Relaxed point defects in Si3Ge2 (P41212)

Each is one defect in a periodic cell, named by the atoms that it adds and removes. Nearby atoms may have rearranged, and its site needn't be the most stable one. Unless it was free, the lattice is the bulk crystal's, which may come from another functional.

As in place of one Ge atom (AsGe23Si36, charge -1), loosely relaxed in r2SCAN+rVV10:
60
Lattice="0 -8.9525 -5.3174 -8.9525 0 -5.3174 8.9525 8.9525 -5.3174" pbc="T T T"
Ge -0.225 1.396 -13.715
Si -2.405 -2.592 -13.492
Ge 1.397 -0.234 -12.875
Si -0.576 -3.31 -12.241
Si -1.824 1.791 -11.96
Ge -4.141 -3.004 -11.659
Si 3.264 0.622 -11.65
Ge 0.235 -1.407 -11.043
Si -1.214 3.831 -11.017
Si -6.337 -6.285 -10.666
Si 2.646 2.655 -10.629
Si -5.063 -1.228 -10.335
Si 3.863 -1.201 -10.309
Ge -1.389 0.21 -10.213
Ge 7.533 0.264 -10.242
Ge -0.395 7.01 -10.237
Ge -3.114 -4.218 -9.755
Si 0.606 3.277 -9.625
Si 1.834 -1.811 -9.299
Si 1.797 7.106 -9.29
Si -3.252 -0.612 -8.985
Si 5.677 -0.547 -8.987
Ge -4.723 -5.872 -8.918
Ge 4.262 3.077 -8.884
Ge -0.228 1.41 -8.384
Si -7.737 -3.803 -8.281
Si 1.241 -3.848 -8.294
Si 1.254 5.077 -8.259
Si -2.646 -2.647 -7.979
Si 6.3 6.324 -7.976
Si -3.866 -7.728 -7.68
Si -3.878 1.221 -7.672
Si 5.078 1.224 -7.62
Ge 1.401 -0.209 -7.548
Ge -5.877 -4.707 -7.073
Ge 3.131 -4.646 -7.055
Si -0.603 -3.267 -6.97
Ge 3.11 4.231 -7.049
Si 8.343 5.74 -6.941
Si -1.809 -7.125 -6.685
Si -1.841 1.825 -6.636
Si -5.765 0.614 -6.389
Si 3.261 0.621 -6.297
Ge -4.257 -3.089 -6.239
Ge 4.709 5.873 -6.223
Ge 0.229 -1.399 -5.73
Si -1.223 -5.097 -5.643
Si -1.227 3.841 -5.591
Si 2.667 2.656 -5.305
Si -5.151 -1.21 -5.047
Ge -1.41 0.204 -4.911
Ge -3.082 -4.245 -4.404
Ge 5.911 4.684 -4.433
Si 0.605 -5.664 -4.288
Si 0.64 3.273 -4.306
Si 1.859 -1.782 -3.992
Si -3.297 -0.615 -3.7
Ge 4.268 3.105 -3.571
Ge -0.193 1.391 -3.11
As 1.272 -0.334 -2.17

As in place of one Ge atom (AsGe47Si72, charge +1), relaxed in r2SCAN+rVV10:
120
Lattice="-8.9525 8.9525 -5.3174 8.9525 8.9525 -5.3174 0 -8.9525 -10.6348" pbc="T T T"
Si 1.821 7.128 -19.944
Ge -0.216 10.355 -19.025
Si 1.207 5.098 -18.933
Si -2.661 6.304 -18.609
Ge 1.4 8.729 -18.201
Ge 3.069 4.254 -17.704
Si -0.63 5.693 -17.602
Ge -4.269 5.867 -16.865
Ge 0.218 7.556 -16.372
Si -1.218 3.854 -16.276
Si -6.3 2.651 -15.956
Si 2.649 2.653 -15.961
Si 3.846 7.733 -15.641
Ge -1.403 0.226 -15.54
Ge 7.552 0.229 -15.538
Ge -1.396 9.184 -15.544
Ge -3.077 4.694 -15.042
Ge 5.871 4.694 -15.048
Si 0.62 3.262 -14.946
Si 0.622 12.212 -14.94
Si 1.826 -1.823 -14.629
Si 1.818 7.13 -14.624
Si -3.261 -0.62 -14.31
Si 5.69 -0.618 -14.309
Si -3.248 8.325 -14.309
Ge -4.693 3.07 -14.215
Ge 4.254 3.073 -14.221
Ge -0.22 1.4 -13.711
Ge -0.227 10.354 -13.703
Si 1.216 -3.851 -13.614
Si 1.212 5.095 -13.615
Si -2.652 -2.649 -13.296
Si -2.644 6.29 -13.299
Si -3.855 1.21 -12.975
Si 5.102 1.219 -12.983
Ge 1.406 -0.218 -12.889
Ge 1.395 8.731 -12.88
Ge 3.071 -4.709 -12.39
Ge -5.87 4.239 -12.379
Ge 3.078 4.255 -12.394
Si -0.623 -3.264 -12.285
Si -0.618 5.687 -12.278
Si -0.627 14.646 -12.283
Si -1.822 1.823 -11.967
Si 7.129 1.832 -11.97
Si -1.836 10.777 -11.96
Si 3.265 0.623 -11.656
Ge -4.262 -3.079 -11.56
Si -5.693 0.617 -11.649
Ge -4.25 5.86 -11.561
Ge 4.692 5.874 -11.555
Si 3.257 9.576 -11.649
Ge 0.223 -1.392 -11.06
Si -1.217 -5.095 -10.954
Ge 0.218 7.555 -11.049
Si -1.222 12.811 -10.953
Ge 0.215 16.508 -11.049
Si -1.214 3.849 -10.945
Si 7.739 3.859 -10.948
Si -6.301 2.645 -10.633
Si 2.666 2.655 -10.649
Si 2.648 11.609 -10.64
Si 3.864 -1.201 -10.316
Si -5.097 7.718 -10.33
Si 3.855 7.74 -10.326
Ge -1.413 0.204 -10.233
Ge -1.403 9.175 -10.224
Ge -3.075 4.697 -9.718
Ge 5.878 4.706 -9.724
Ge -3.081 13.656 -9.722
Si 0.623 -5.687 -9.63
Si 0.648 3.271 -9.632
Si 0.617 12.214 -9.627
Si 1.829 -1.836 -9.317
Si -7.115 7.132 -9.295
Si 1.827 7.136 -9.31
Si -3.272 -0.625 -8.991
Si -3.264 8.335 -8.997
Si 5.69 8.331 -8.992
Ge -4.698 3.081 -8.893
Ge 4.259 3.084 -8.9
Ge -4.694 12.021 -8.905
Ge 4.253 12.034 -8.899
Ge -0.259 1.421 -8.413
Ge -0.223 10.35 -8.394
Si 1.221 -3.862 -8.281
Si -7.745 5.095 -8.296
Si 1.218 5.106 -8.296
Si -2.665 -2.656 -7.988
Si -2.656 6.303 -7.981
Si 6.299 6.302 -7.978
Si -3.859 1.214 -7.666
Si 5.094 1.213 -7.681
Si -3.858 10.165 -7.662
Si 5.098 10.173 -7.667
As 1.387 -0.223 -7.556
Ge -7.552 8.735 -7.556
Ge 1.399 8.733 -7.566
Ge -5.879 4.258 -7.066
Ge 3.078 4.26 -7.073
Si -0.634 -3.267 -6.987
Si -0.623 5.699 -6.973
Si -1.826 10.775 -6.652
Si -1.834 1.827 -6.636
Si 3.27 0.625 -6.314
Si -5.69 9.572 -6.327
Si 3.261 9.575 -6.338
Ge -4.26 5.879 -6.238
Ge 4.694 5.878 -6.236
Ge 0.197 -1.425 -5.702
Ge 0.218 7.56 -5.734
Si -1.219 3.867 -5.64
Si 2.635 2.667 -5.33
Si -5.101 7.736 -4.999
Si 3.854 7.743 -5.007
Ge -1.397 0.241 -4.893
Ge -3.08 4.703 -4.407
Si 0.612 3.27 -4.307
Ge -0.213 1.408 -3.065
Si -1.826 1.826 -1.331

As in place of one Ge atom (AsGe47Si72, atomic moments summing to 0.3 μB), relaxed in r2SCAN+rVV10:
120
Lattice="-8.9525 8.9525 -5.3174 8.9525 8.9525 -5.3174 0 -8.9525 -10.6348" pbc="T T T"
Si 1.823 7.129 -19.942
Ge -0.213 10.356 -19.019
Si 1.208 5.098 -18.928
Si -2.652 6.303 -18.616
Ge 1.406 8.732 -18.2
Ge 3.069 4.254 -17.697
Si -0.626 5.695 -17.597
Ge -4.257 5.873 -16.868
Ge 0.219 7.563 -16.371
Si -1.218 3.857 -16.271
Si -6.303 2.653 -15.952
Si 2.648 2.653 -15.955
Si 3.847 7.736 -15.637
Ge -1.407 0.227 -15.537
Ge 7.553 0.232 -15.533
Ge -1.4 9.185 -15.544
Ge -3.076 4.697 -15.04
Ge 5.872 4.699 -15.043
Si 0.619 3.263 -14.939
Si 0.619 12.215 -14.935
Si 1.826 -1.82 -14.627
Si 1.817 7.132 -14.624
Si -3.263 -0.618 -14.306
Si 5.693 -0.618 -14.309
Si -3.249 8.327 -14.309
Ge -4.697 3.071 -14.21
Ge 4.253 3.073 -14.214
Ge -0.22 1.397 -13.706
Ge -0.228 10.352 -13.701
Si 1.216 -3.85 -13.61
Si 1.212 5.098 -13.61
Si -2.65 -2.646 -13.295
Si -2.642 6.295 -13.298
Si -3.854 1.214 -12.973
Si 5.105 1.218 -12.982
Ge 1.411 -0.217 -12.885
Ge 1.4 8.734 -12.878
Ge 3.072 -4.704 -12.384
Ge -5.871 4.246 -12.374
Ge 3.078 4.258 -12.388
Si -0.621 -3.26 -12.281
Si -0.617 5.69 -12.272
Si -0.625 14.648 -12.276
Si -1.821 1.823 -11.963
Si 7.13 1.832 -11.969
Si -1.834 10.772 -11.961
Si 3.267 0.626 -11.654
Ge -4.259 -3.073 -11.555
Si -5.692 0.62 -11.645
Ge -4.245 5.869 -11.556
Si 3.259 9.578 -11.645
Ge 4.698 5.881 -11.549
Ge 0.226 -1.387 -11.057
Ge 0.22 7.562 -11.046
Si -1.221 12.809 -10.954
Ge 0.216 16.514 -11.043
Si -1.215 -5.091 -10.949
Si -1.215 3.853 -10.94
Si 7.738 3.863 -10.946
Si -6.304 2.647 -10.631
Si 2.664 2.654 -10.646
Si 2.647 11.606 -10.632
Si 3.867 -1.202 -10.323
Si -5.105 7.721 -10.329
Si 3.852 7.742 -10.321
Ge -1.416 0.203 -10.23
Ge -1.409 9.174 -10.221
Ge -3.078 4.698 -9.714
Ge 5.88 4.709 -9.719
Ge -3.079 13.652 -9.722
Si 0.622 -5.68 -9.621
Si 0.645 3.272 -9.627
Si 0.615 12.212 -9.621
Si 1.837 -1.829 -9.328
Si -7.12 7.131 -9.292
Si 1.826 7.138 -9.307
Si -3.272 -0.622 -8.987
Si -3.27 8.335 -8.996
Si 5.685 8.335 -8.984
Ge -4.705 3.076 -8.885
Ge 4.254 3.082 -8.896
Ge -4.701 12.019 -8.9
Ge 4.25 12.029 -8.89
Ge -0.252 1.414 -8.406
Ge -0.225 10.347 -8.389
Si 1.223 -3.85 -8.277
Si -7.745 5.095 -8.288
Si 1.215 5.107 -8.291
Si -2.659 -2.652 -7.984
Si -2.658 6.304 -7.98
Si 6.304 6.306 -7.976
Si -3.857 1.216 -7.661
Si 5.092 1.213 -7.679
Si -3.858 10.166 -7.661
Si 5.098 10.174 -7.658
As 1.392 -0.227 -7.558
Ge -7.552 8.736 -7.557
Ge 1.401 8.734 -7.56
Ge -5.881 4.255 -7.057
Ge 3.077 4.261 -7.068
Si -0.629 -3.258 -6.976
Si -0.625 5.701 -6.967
Si -1.828 10.776 -6.65
Si -1.83 1.823 -6.632
Si 3.266 0.626 -6.319
Si -5.692 9.574 -6.326
Si 3.26 9.577 -6.33
Ge -4.259 5.882 -6.233
Ge 4.698 5.883 -6.231
Ge 0.191 -1.417 -5.686
Ge 0.218 7.563 -5.728
Si -1.219 3.867 -5.635
Si 2.633 2.662 -5.33
Si -5.101 7.739 -4.997
Si 3.852 7.744 -5.002
Ge -1.406 0.238 -4.884
Ge -3.08 4.703 -4.401
Si 0.612 3.27 -4.302
Ge -0.215 1.407 -3.061
Si -1.825 1.827 -1.326

As in place of one Ge atom (AsGe23Si36, charge -1), relaxed in HSE06:
60
Lattice="0 -8.9525 -5.3174 -8.9525 0 -5.3174 8.9525 8.9525 -5.3174" pbc="T T T"
Ge -0.226 1.388 -13.716
Si -2.413 -2.591 -13.498
Ge 1.396 -0.24 -12.871
Si -0.586 -3.303 -12.246
Si -1.82 1.787 -11.957
Ge -4.134 -3.009 -11.664
Si 3.266 0.629 -11.656
Ge 0.23 -1.407 -11.043
Si -1.21 3.83 -11.012
Si -6.34 -6.292 -10.67
Si 2.65 2.661 -10.626
Si -5.076 -1.241 -10.345
Si 3.857 -1.2 -10.316
Ge -1.395 0.205 -10.206
Ge 7.55 0.253 -10.249
Ge -0.399 7 -10.238
Ge -3.124 -4.226 -9.759
Si 0.614 3.293 -9.619
Si 1.83 -1.812 -9.298
Si 1.789 7.12 -9.305
Si -3.269 -0.619 -8.99
Si 5.683 -0.548 -9.005
Ge -4.732 -5.877 -8.916
Ge 4.266 3.078 -8.879
Ge -0.218 1.413 -8.395
Si -7.736 -3.79 -8.276
Si 1.236 -3.846 -8.279
Si 1.254 5.097 -8.253
Si -2.656 -2.654 -7.984
Si 6.298 6.313 -7.98
Si -3.859 -7.734 -7.687
Si -3.866 1.221 -7.666
Si 5.082 1.216 -7.626
Ge 1.399 -0.212 -7.547
Ge -5.877 -4.704 -7.074
Ge 3.133 -4.649 -7.049
Si -0.614 -3.263 -6.962
Ge 3.106 4.231 -7.046
Si 8.339 5.735 -6.937
Si -1.798 -7.134 -6.689
Si -1.823 1.823 -6.639
Si -5.769 0.616 -6.412
Si 3.262 0.62 -6.299
Ge -4.261 -3.084 -6.239
Ge 4.709 5.872 -6.223
Ge 0.236 -1.398 -5.726
Si -1.213 -5.105 -5.64
Si -1.227 3.846 -5.591
Si 2.67 2.655 -5.298
Si -5.153 -1.198 -5.058
Ge -1.4 0.207 -4.904
Ge -3.08 -4.248 -4.414
Ge 5.912 4.684 -4.437
Si 0.612 -5.663 -4.273
Si 0.64 3.279 -4.301
Si 1.849 -1.75 -3.969
Si -3.294 -0.624 -3.707
Ge 4.271 3.105 -3.562
Ge -0.174 1.387 -3.109
As 1.25 -0.332 -2.137
